Relaxed surfaces of As33Ga38 (P-4m2)

Miller indices refer to the conventional cell with roughly a = 4.0 Å, c = 100.0 Å. A slab's termination, or an adsorbate's site, needn't be the most stable one. Unless it was free, the lattice is the bulk crystal's, which may come from another functional.

A (001) slab (33 As and 38 Ga atoms), relaxed in r2SCAN+rVV10:
71
Lattice="3.9802 0 0 0 3.9802 0 0 0 114.2963" pbc="T T F"
Ga 0.056 3.958 8.065
Ga 2.041 1.968 8.525
Ga 2.033 3.959 10.358
As 0.043 3.953 11.828
Ga 0.042 1.963 13.256
As 2.032 1.963 14.671
Ga 2.032 3.954 16.089
As 0.042 3.953 17.505
Ga 0.042 1.963 18.921
As 2.033 1.963 20.336
Ga 2.033 3.953 21.752
As 0.043 3.953 23.167
Ga 0.043 1.963 24.583
As 2.033 1.962 25.998
Ga 2.034 3.952 27.413
As 0.044 3.952 28.828
Ga 0.043 1.962 30.244
As 2.034 1.961 31.659
Ga 2.034 3.951 33.074
As 0.043 3.95 34.489
Ga 0.043 1.96 35.904
As 2.034 1.959 37.319
Ga 2.034 3.949 38.734
As 0.044 3.948 40.15
Ga 0.043 1.958 41.565
As 2.034 1.958 42.98
Ga 2.034 3.948 44.395
As 0.044 3.947 45.81
Ga 0.044 1.957 47.225
As 2.034 1.956 48.641
Ga 2.034 3.946 50.056
As 0.044 3.946 51.471
Ga 0.043 1.956 52.886
As 2.033 1.956 54.301
Ga 2.032 3.946 55.716
As 0.042 3.946 57.132
Ga 0.041 1.955 58.547
As 2.031 1.955 59.962
Ga 2.03 3.945 61.377
As 0.04 3.945 62.792
Ga 0.038 1.954 64.207
As 2.028 1.954 65.622
Ga 2.027 3.944 67.037
As 0.037 3.944 68.452
Ga 0.036 1.953 69.868
As 2.026 1.953 71.283
Ga 2.025 3.943 72.698
As 0.034 3.943 74.113
Ga 0.034 1.953 75.528
As 2.024 1.954 76.944
Ga 2.023 3.944 78.359
As 0.033 3.944 79.774
Ga 0.033 1.954 81.189
As 2.023 1.955 82.604
Ga 2.023 3.945 84.02
As 0.033 3.946 85.435
Ga 0.033 1.956 86.85
As 2.023 1.956 88.265
Ga 2.022 3.946 89.681
As 0.032 3.946 91.096
Ga 0.032 1.956 92.512
As 2.022 1.956 93.927
Ga 2.021 3.946 95.342
As 0.03 3.945 96.758
Ga 0.03 1.955 98.175
As 2.02 1.955 99.592
Ga 2.021 3.945 101.007
As 0.03 3.944 102.435
Ga 0.023 1.953 103.905
Ga 2.014 1.948 105.738
Ga 0.025 3.934 106.198

A (001) slab (66 As and 76 Ga atoms), relaxed in r2SCAN+rVV10 with the first 130 atoms held:
142
Lattice="5.6289 0 0 0 5.6289 0 0 0 114.4491" pbc="T T F"
As 2.814 0 11.241
As 0 2.814 11.241
Ga 4.222 1.407 12.656
Ga 1.407 4.222 12.656
As 0 0 14.071
As 2.814 2.814 14.071
Ga 1.407 1.407 15.486
Ga 4.222 4.222 15.486
As 2.814 0 16.902
As 0 2.814 16.902
Ga 4.222 1.407 18.317
Ga 1.407 4.222 18.317
As 0 0 19.732
As 2.814 2.814 19.732
Ga 1.407 1.407 21.147
Ga 4.222 4.222 21.147
As 2.814 0 22.563
As 0 2.814 22.563
Ga 4.222 1.407 23.978
Ga 1.407 4.222 23.978
As 0 0 25.393
As 2.814 2.814 25.393
Ga 1.407 1.407 26.808
Ga 4.222 4.222 26.808
As 2.814 0 28.223
As 0 2.814 28.223
Ga 4.222 1.407 29.638
Ga 1.407 4.222 29.638
As 0 0 31.054
As 2.814 2.814 31.054
Ga 1.407 1.407 32.469
Ga 4.222 4.222 32.469
As 2.814 0 33.884
As 0 2.814 33.884
Ga 4.222 1.407 35.299
Ga 1.407 4.222 35.299
As 0 0 36.714
As 2.814 2.814 36.714
Ga 1.407 1.407 38.13
Ga 4.222 4.222 38.13
As 2.814 0 39.545
As 0 2.814 39.545
Ga 4.222 1.407 40.96
Ga 1.407 4.222 40.96
As 0 0 42.375
As 2.814 2.814 42.375
Ga 1.407 1.407 43.79
Ga 4.222 4.222 43.79
As 2.814 0 45.206
As 0 2.814 45.206
Ga 4.222 1.407 46.621
Ga 1.407 4.222 46.621
As 0 0 48.036
As 2.814 2.814 48.036
Ga 1.407 1.407 49.451
Ga 4.222 4.222 49.451
As 2.814 0 50.866
As 0 2.814 50.866
Ga 4.222 1.407 52.282
Ga 1.407 4.222 52.282
As 0 0 53.697
As 2.814 2.814 53.697
Ga 1.407 1.407 55.112
Ga 4.222 4.222 55.112
As 2.814 0 56.527
As 0 2.814 56.527
Ga 4.222 1.407 57.943
Ga 1.407 4.222 57.943
As 0 0 59.358
As 2.814 2.814 59.358
Ga 1.407 1.407 60.773
Ga 4.222 4.222 60.773
As 2.814 0 62.188
As 0 2.814 62.188
Ga 4.222 1.407 63.603
Ga 1.407 4.222 63.603
As 0 0 65.019
As 2.814 2.814 65.019
Ga 1.407 1.407 66.434
Ga 4.222 4.222 66.434
As 2.814 0 67.849
As 0 2.814 67.849
Ga 4.222 1.407 69.264
Ga 1.407 4.222 69.264
As 0 0 70.679
As 2.814 2.814 70.679
Ga 1.407 1.407 72.095
Ga 4.222 4.222 72.095
As 2.814 0 73.51
As 0 2.814 73.51
Ga 4.222 1.407 74.925
Ga 1.407 4.222 74.925
As 0 0 76.34
As 2.814 2.814 76.34
Ga 1.407 1.407 77.755
Ga 4.222 4.222 77.755
As 2.814 0 79.171
As 0 2.814 79.171
Ga 4.222 1.407 80.586
Ga 1.407 4.222 80.586
As 0 0 82.001
As 2.814 2.814 82.001
Ga 1.407 1.407 83.416
Ga 4.222 4.222 83.416
As 2.814 0 84.831
As 0 2.814 84.831
Ga 4.222 1.407 86.247
Ga 1.407 4.222 86.247
As 0 0 87.662
As 2.814 2.814 87.662
Ga 1.407 1.407 89.077
Ga 4.222 4.222 89.077
As 2.814 0 90.492
As 0 2.814 90.492
Ga 4.222 1.407 91.908
Ga 1.407 4.222 91.908
As 0 0 93.322
As 2.814 2.814 93.322
Ga 1.407 1.407 94.738
Ga 4.222 4.222 94.738
As 2.814 0 96.153
As 0 2.814 96.153
Ga 4.222 1.407 97.57
Ga 1.407 4.222 97.57
As 0 0 98.991
As 2.814 2.814 98.991
Ga 1.407 1.407 100.424
Ga 4.222 4.222 100.424
Ga 2.814 0 102.05
Ga 0 2.814 102.05
Ga 4.222 1.407 8.129
As 2.608 3.021 8.28
As 0.206 5.422 8.28
Ga 1.407 1.407 9.801
Ga 4.222 4.222 9.801
Ga 4.222 1.407 103.723
Ga 1.407 4.222 103.692
Ga 1.407 1.407 104.254
Ga 4.222 4.222 104.254
Ga 3.295 0.481 106.166
Ga 5.148 2.333 106.166
Ga 1.407 4.222 106.284

A (001) slab (66 As and 76 Ga atoms), relaxed in RPBE with the first 130 atoms held:
142
Lattice="5.7902 0 0 0 5.7902 0 0 0 115.6843" pbc="T T F"
As 2.895 0 11.366
As 0 2.895 11.366
Ga 4.343 1.448 12.821
Ga 1.448 4.343 12.821
As 0 0 14.275
As 2.895 2.895 14.275
Ga 1.448 1.448 15.731
Ga 4.343 4.343 15.731
As 2.895 0 17.184
As 0 2.895 17.184
Ga 4.343 1.448 18.639
Ga 1.448 4.343 18.639
As 0 0 20.093
As 2.895 2.895 20.093
Ga 1.448 1.448 21.548
Ga 4.343 4.343 21.548
As 2.895 0 23.001
As 0 2.895 23.001
Ga 4.343 1.448 24.456
Ga 1.448 4.343 24.456
As 0 0 25.909
As 2.895 2.895 25.909
Ga 1.448 1.448 27.364
Ga 4.343 4.343 27.364
As 2.895 0 28.817
As 0 2.895 28.817
Ga 4.343 1.448 30.271
Ga 1.448 4.343 30.271
As 0 0 31.725
As 2.895 2.895 31.725
Ga 1.448 1.448 33.179
Ga 4.343 4.343 33.179
As 2.895 0 34.632
As 0 2.895 34.632
Ga 4.343 1.448 36.087
Ga 1.448 4.343 36.087
As 0 0 37.54
As 2.895 2.895 37.54
Ga 1.448 1.448 38.994
Ga 4.343 4.343 38.994
As 2.895 0 40.448
As 0 2.895 40.448
Ga 4.343 1.448 41.902
Ga 1.448 4.343 41.902
As 0 0 43.355
As 2.895 2.895 43.355
Ga 1.448 1.448 44.809
Ga 4.343 4.343 44.809
As 2.895 0 46.262
As 0 2.895 46.262
Ga 4.343 1.448 47.716
Ga 1.448 4.343 47.716
As 0 0 49.17
As 2.895 2.895 49.17
Ga 1.448 1.448 50.623
Ga 4.343 4.343 50.623
As 2.895 0 52.077
As 0 2.895 52.077
Ga 4.343 1.448 53.531
Ga 1.448 4.343 53.531
As 0 0 54.984
As 2.895 2.895 54.984
Ga 1.448 1.448 56.438
Ga 4.343 4.343 56.438
As 2.895 0 57.892
As 0 2.895 57.892
Ga 4.343 1.448 59.345
Ga 1.448 4.343 59.345
As 0 0 60.799
As 2.895 2.895 60.799
Ga 1.448 1.448 62.253
Ga 4.343 4.343 62.253
As 2.895 0 63.706
As 0 2.895 63.706
Ga 4.343 1.448 65.16
Ga 1.448 4.343 65.16
As 0 0 66.614
As 2.895 2.895 66.614
Ga 1.448 1.448 68.067
Ga 4.343 4.343 68.067
As 2.895 0 69.521
As 0 2.895 69.521
Ga 4.343 1.448 70.975
Ga 1.448 4.343 70.975
As 0 0 72.429
As 2.895 2.895 72.429
Ga 1.448 1.448 73.882
Ga 4.343 4.343 73.882
As 2.895 0 75.336
As 0 2.895 75.336
Ga 4.343 1.448 76.79
Ga 1.448 4.343 76.79
As 0 0 78.244
As 2.895 2.895 78.244
Ga 1.448 1.448 79.698
Ga 4.343 4.343 79.698
As 2.895 0 81.152
As 0 2.895 81.152
Ga 4.343 1.448 82.605
Ga 1.448 4.343 82.605
As 0 0 84.06
As 2.895 2.895 84.06
Ga 1.448 1.448 85.513
Ga 4.343 4.343 85.513
As 2.895 0 86.968
As 0 2.895 86.968
Ga 4.343 1.448 88.421
Ga 1.448 4.343 88.421
As 0 0 89.876
As 2.895 2.895 89.876
Ga 1.448 1.448 91.329
Ga 4.343 4.343 91.329
As 2.895 0 92.785
As 0 2.895 92.785
Ga 4.343 1.448 94.238
Ga 1.448 4.343 94.238
As 0 0 95.694
As 2.895 2.895 95.694
Ga 1.448 1.448 97.148
Ga 4.343 4.343 97.148
As 2.895 0 98.603
As 0 2.895 98.603
Ga 4.343 1.448 100.058
Ga 1.448 4.343 100.058
As 0 0 101.519
As 2.895 2.895 101.519
Ga 1.448 1.448 102.999
Ga 4.343 4.343 102.999
Ga 2.895 0 104.744
Ga 0 2.895 104.744
Ga 0.928 3.822 6.782
Ga 4.925 2.03 7.594
As 2.795 2.989 8.415
As 0.094 5.69 8.414
Ga 1.482 1.428 9.901
Ga 4.324 4.377 9.901
Ga 2.959 2.961 105.552
Ga 4.832 0.941 106.272
Ga 0.945 4.829 106.282
Ga 1.542 1.592 107.573
Ga 5.156 3.243 107.728
Ga 3.215 5.214 107.743

A (001) slab with H added as an adsorbate (66 As, 76 Ga and 1 H atoms), relaxed in RPBE with the first 136 atoms held:
143
Lattice="5.7902 0 0 0 5.7902 0 0 0 115.6843" pbc="T T F"
Ga 5.156 3.243 6.706
Ga 3.215 5.214 6.692
Ga 1.542 1.592 6.861
Ga 4.832 0.941 8.163
Ga 0.945 4.829 8.153
Ga 2.959 2.961 8.882
Ga 2.895 0 9.69
Ga 0 2.895 9.69
Ga 1.448 1.448 11.435
Ga 4.343 4.343 11.435
As 0 0 12.915
As 2.895 2.895 12.915
Ga 4.343 1.448 14.377
Ga 1.448 4.343 14.377
As 2.895 0 15.831
As 0 2.895 15.831
Ga 1.448 1.448 17.286
Ga 4.343 4.343 17.286
As 0 0 18.741
As 2.895 2.895 18.741
Ga 4.343 1.448 20.196
Ga 1.448 4.343 20.196
As 2.895 0 21.65
As 0 2.895 21.65
Ga 1.448 1.448 23.105
Ga 4.343 4.343 23.105
As 0 0 24.558
As 2.895 2.895 24.558
Ga 4.343 1.448 26.013
Ga 1.448 4.343 26.013
As 2.895 0 27.466
As 0 2.895 27.466
Ga 1.448 1.448 28.921
Ga 4.343 4.343 28.921
As 0 0 30.374
As 2.895 2.895 30.374
Ga 4.343 1.448 31.829
Ga 1.448 4.343 31.829
As 2.895 0 33.282
As 0 2.895 33.282
Ga 1.448 1.448 34.737
Ga 4.343 4.343 34.737
As 0 0 36.19
As 2.895 2.895 36.19
Ga 4.343 1.448 37.644
Ga 1.448 4.343 37.644
As 2.895 0 39.098
As 0 2.895 39.098
Ga 1.448 1.448 40.552
Ga 4.343 4.343 40.552
As 0 0 42.005
As 2.895 2.895 42.005
Ga 4.343 1.448 43.46
Ga 1.448 4.343 43.46
As 2.895 0 44.913
As 0 2.895 44.913
Ga 1.448 1.448 46.367
Ga 4.343 4.343 46.367
As 0 0 47.82
As 2.895 2.895 47.82
Ga 4.343 1.448 49.274
Ga 1.448 4.343 49.274
As 2.895 0 50.728
As 0 2.895 50.728
Ga 1.448 1.448 52.182
Ga 4.343 4.343 52.182
As 0 0 53.635
As 2.895 2.895 53.635
Ga 4.343 1.448 55.089
Ga 1.448 4.343 55.089
As 2.895 0 56.543
As 0 2.895 56.543
Ga 1.448 1.448 57.996
Ga 4.343 4.343 57.996
As 0 0 59.45
As 2.895 2.895 59.45
Ga 4.343 1.448 60.904
Ga 1.448 4.343 60.904
As 2.895 0 62.357
As 0 2.895 62.357
Ga 1.448 1.448 63.811
Ga 4.343 4.343 63.811
As 0 0 65.265
As 2.895 2.895 65.265
Ga 4.343 1.448 66.718
Ga 1.448 4.343 66.718
As 2.895 0 68.172
As 0 2.895 68.172
Ga 1.448 1.448 69.625
Ga 4.343 4.343 69.625
As 0 0 71.079
As 2.895 2.895 71.079
Ga 4.343 1.448 72.533
Ga 1.448 4.343 72.533
As 2.895 0 73.987
As 0 2.895 73.987
Ga 1.448 1.448 75.44
Ga 4.343 4.343 75.44
As 0 0 76.894
As 2.895 2.895 76.894
Ga 4.343 1.448 78.348
Ga 1.448 4.343 78.348
As 2.895 0 79.802
As 0 2.895 79.802
Ga 1.448 1.448 81.255
Ga 4.343 4.343 81.255
As 0 0 82.71
As 2.895 2.895 82.71
Ga 4.343 1.448 84.163
Ga 1.448 4.343 84.163
As 2.895 0 85.617
As 0 2.895 85.617
Ga 1.448 1.448 87.071
Ga 4.343 4.343 87.071
As 0 0 88.525
As 2.895 2.895 88.525
Ga 4.343 1.448 89.979
Ga 1.448 4.343 89.979
As 2.895 0 91.433
As 0 2.895 91.433
Ga 1.448 1.448 92.887
Ga 4.343 4.343 92.887
As 0 0 94.342
As 2.895 2.895 94.342
Ga 4.343 1.448 95.795
Ga 1.448 4.343 95.795
As 2.895 0 97.25
As 0 2.895 97.25
Ga 1.448 1.448 98.704
Ga 4.343 4.343 98.704
As 0 0 100.159
As 2.895 2.895 100.159
Ga 4.343 1.448 101.614
Ga 1.448 4.343 101.614
As 2.895 0 103.068
As 0 2.895 103.068
Ga 1.473 1.4 104.528
Ga 4.296 4.368 104.528
As 5.777 0.011 106.006
As 2.907 2.881 106.006
Ga 0.713 3.608 106.979
Ga 4.708 1.813 107.437
H 4.256 1.359 108.873

A (001) slab with H added as an adsorbate (66 As, 76 Ga and 1 H atoms), relaxed in RPBE with the first 136 atoms held:
143
Lattice="5.7902 0 0 0 5.7902 0 0 0 115.6843" pbc="T T F"
Ga 5.156 3.243 6.706
Ga 3.215 5.214 6.692
Ga 1.542 1.592 6.861
Ga 4.832 0.941 8.163
Ga 0.945 4.829 8.153
Ga 2.959 2.961 8.882
Ga 2.895 0 9.69
Ga 0 2.895 9.69
Ga 1.448 1.448 11.435
Ga 4.343 4.343 11.435
As 0 0 12.915
As 2.895 2.895 12.915
Ga 4.343 1.448 14.377
Ga 1.448 4.343 14.377
As 2.895 0 15.831
As 0 2.895 15.831
Ga 1.448 1.448 17.286
Ga 4.343 4.343 17.286
As 0 0 18.741
As 2.895 2.895 18.741
Ga 4.343 1.448 20.196
Ga 1.448 4.343 20.196
As 2.895 0 21.65
As 0 2.895 21.65
Ga 1.448 1.448 23.105
Ga 4.343 4.343 23.105
As 0 0 24.558
As 2.895 2.895 24.558
Ga 4.343 1.448 26.013
Ga 1.448 4.343 26.013
As 2.895 0 27.466
As 0 2.895 27.466
Ga 1.448 1.448 28.921
Ga 4.343 4.343 28.921
As 0 0 30.374
As 2.895 2.895 30.374
Ga 4.343 1.448 31.829
Ga 1.448 4.343 31.829
As 2.895 0 33.282
As 0 2.895 33.282
Ga 1.448 1.448 34.737
Ga 4.343 4.343 34.737
As 0 0 36.19
As 2.895 2.895 36.19
Ga 4.343 1.448 37.644
Ga 1.448 4.343 37.644
As 2.895 0 39.098
As 0 2.895 39.098
Ga 1.448 1.448 40.552
Ga 4.343 4.343 40.552
As 0 0 42.005
As 2.895 2.895 42.005
Ga 4.343 1.448 43.46
Ga 1.448 4.343 43.46
As 2.895 0 44.913
As 0 2.895 44.913
Ga 1.448 1.448 46.367
Ga 4.343 4.343 46.367
As 0 0 47.82
As 2.895 2.895 47.82
Ga 4.343 1.448 49.274
Ga 1.448 4.343 49.274
As 2.895 0 50.728
As 0 2.895 50.728
Ga 1.448 1.448 52.182
Ga 4.343 4.343 52.182
As 0 0 53.635
As 2.895 2.895 53.635
Ga 4.343 1.448 55.089
Ga 1.448 4.343 55.089
As 2.895 0 56.543
As 0 2.895 56.543
Ga 1.448 1.448 57.996
Ga 4.343 4.343 57.996
As 0 0 59.45
As 2.895 2.895 59.45
Ga 4.343 1.448 60.904
Ga 1.448 4.343 60.904
As 2.895 0 62.357
As 0 2.895 62.357
Ga 1.448 1.448 63.811
Ga 4.343 4.343 63.811
As 0 0 65.265
As 2.895 2.895 65.265
Ga 4.343 1.448 66.718
Ga 1.448 4.343 66.718
As 2.895 0 68.172
As 0 2.895 68.172
Ga 1.448 1.448 69.625
Ga 4.343 4.343 69.625
As 0 0 71.079
As 2.895 2.895 71.079
Ga 4.343 1.448 72.533
Ga 1.448 4.343 72.533
As 2.895 0 73.987
As 0 2.895 73.987
Ga 1.448 1.448 75.44
Ga 4.343 4.343 75.44
As 0 0 76.894
As 2.895 2.895 76.894
Ga 4.343 1.448 78.348
Ga 1.448 4.343 78.348
As 2.895 0 79.802
As 0 2.895 79.802
Ga 1.448 1.448 81.255
Ga 4.343 4.343 81.255
As 0 0 82.71
As 2.895 2.895 82.71
Ga 4.343 1.448 84.163
Ga 1.448 4.343 84.163
As 2.895 0 85.617
As 0 2.895 85.617
Ga 1.448 1.448 87.071
Ga 4.343 4.343 87.071
As 0 0 88.525
As 2.895 2.895 88.525
Ga 4.343 1.448 89.979
Ga 1.448 4.343 89.979
As 2.895 0 91.433
As 0 2.895 91.433
Ga 1.448 1.448 92.887
Ga 4.343 4.343 92.887
As 0 0 94.342
As 2.895 2.895 94.342
Ga 4.343 1.448 95.795
Ga 1.448 4.343 95.795
As 2.895 0 97.25
As 0 2.895 97.25
Ga 1.448 1.448 98.704
Ga 4.343 4.343 98.704
As 0 0 100.159
As 2.895 2.895 100.159
Ga 4.343 1.448 101.614
Ga 1.448 4.343 101.614
As 2.895 0 103.068
As 0 2.895 103.068
Ga 1.484 1.441 104.527
Ga 4.337 4.379 104.527
As 2.772 3.017 106.016
As 0.122 5.667 106.017
Ga 4.745 1.849 106.776
H 5.688 2.792 107.772
Ga 1.343 4.236 108.092

A (001) slab (66 As and 76 Ga atoms), relaxed in RPBE with the first 136 atoms held:
142
Lattice="5.7902 0 0 0 5.7902 0 0 0 115.6843" pbc="T T F"
Ga 5.156 3.243 6.706
Ga 3.215 5.214 6.692
Ga 1.542 1.592 6.861
Ga 4.832 0.941 8.163
Ga 0.945 4.829 8.153
Ga 2.959 2.961 8.882
Ga 2.895 0 9.69
Ga 0 2.895 9.69
Ga 1.448 1.448 11.435
Ga 4.343 4.343 11.435
As 0 0 12.915
As 2.895 2.895 12.915
Ga 4.343 1.448 14.377
Ga 1.448 4.343 14.377
As 2.895 0 15.831
As 0 2.895 15.831
Ga 1.448 1.448 17.286
Ga 4.343 4.343 17.286
As 0 0 18.741
As 2.895 2.895 18.741
Ga 4.343 1.448 20.196
Ga 1.448 4.343 20.196
As 2.895 0 21.65
As 0 2.895 21.65
Ga 1.448 1.448 23.105
Ga 4.343 4.343 23.105
As 0 0 24.558
As 2.895 2.895 24.558
Ga 4.343 1.448 26.013
Ga 1.448 4.343 26.013
As 2.895 0 27.466
As 0 2.895 27.466
Ga 1.448 1.448 28.921
Ga 4.343 4.343 28.921
As 0 0 30.374
As 2.895 2.895 30.374
Ga 4.343 1.448 31.829
Ga 1.448 4.343 31.829
As 2.895 0 33.282
As 0 2.895 33.282
Ga 1.448 1.448 34.737
Ga 4.343 4.343 34.737
As 0 0 36.19
As 2.895 2.895 36.19
Ga 4.343 1.448 37.644
Ga 1.448 4.343 37.644
As 2.895 0 39.098
As 0 2.895 39.098
Ga 1.448 1.448 40.552
Ga 4.343 4.343 40.552
As 0 0 42.005
As 2.895 2.895 42.005
Ga 4.343 1.448 43.46
Ga 1.448 4.343 43.46
As 2.895 0 44.913
As 0 2.895 44.913
Ga 1.448 1.448 46.367
Ga 4.343 4.343 46.367
As 0 0 47.82
As 2.895 2.895 47.82
Ga 4.343 1.448 49.274
Ga 1.448 4.343 49.274
As 2.895 0 50.728
As 0 2.895 50.728
Ga 1.448 1.448 52.182
Ga 4.343 4.343 52.182
As 0 0 53.635
As 2.895 2.895 53.635
Ga 4.343 1.448 55.089
Ga 1.448 4.343 55.089
As 2.895 0 56.543
As 0 2.895 56.543
Ga 1.448 1.448 57.996
Ga 4.343 4.343 57.996
As 0 0 59.45
As 2.895 2.895 59.45
Ga 4.343 1.448 60.904
Ga 1.448 4.343 60.904
As 2.895 0 62.357
As 0 2.895 62.357
Ga 1.448 1.448 63.811
Ga 4.343 4.343 63.811
As 0 0 65.265
As 2.895 2.895 65.265
Ga 4.343 1.448 66.718
Ga 1.448 4.343 66.718
As 2.895 0 68.172
As 0 2.895 68.172
Ga 1.448 1.448 69.625
Ga 4.343 4.343 69.625
As 0 0 71.079
As 2.895 2.895 71.079
Ga 4.343 1.448 72.533
Ga 1.448 4.343 72.533
As 2.895 0 73.987
As 0 2.895 73.987
Ga 1.448 1.448 75.44
Ga 4.343 4.343 75.44
As 0 0 76.894
As 2.895 2.895 76.894
Ga 4.343 1.448 78.348
Ga 1.448 4.343 78.348
As 2.895 0 79.802
As 0 2.895 79.802
Ga 1.448 1.448 81.255
Ga 4.343 4.343 81.255
As 0 0 82.71
As 2.895 2.895 82.71
Ga 4.343 1.448 84.163
Ga 1.448 4.343 84.163
As 2.895 0 85.617
As 0 2.895 85.617
Ga 1.448 1.448 87.071
Ga 4.343 4.343 87.071
As 0 0 88.525
As 2.895 2.895 88.525
Ga 4.343 1.448 89.979
Ga 1.448 4.343 89.979
As 2.895 0 91.433
As 0 2.895 91.433
Ga 1.448 1.448 92.887
Ga 4.343 4.343 92.887
As 0 0 94.342
As 2.895 2.895 94.342
Ga 4.343 1.448 95.795
Ga 1.448 4.343 95.795
As 2.895 0 97.25
As 0 2.895 97.25
Ga 1.448 1.448 98.704
Ga 4.343 4.343 98.704
As 0 0 100.159
As 2.895 2.895 100.159
Ga 4.343 1.448 101.614
Ga 1.448 4.343 101.614
As 2.895 0 103.068
As 0 2.895 103.068
Ga 1.464 1.41 104.532
Ga 4.305 4.36 104.532
As 5.696 0.096 106.017
As 2.991 2.801 106.017
Ga 0.859 3.754 106.848
Ga 4.857 1.962 107.648
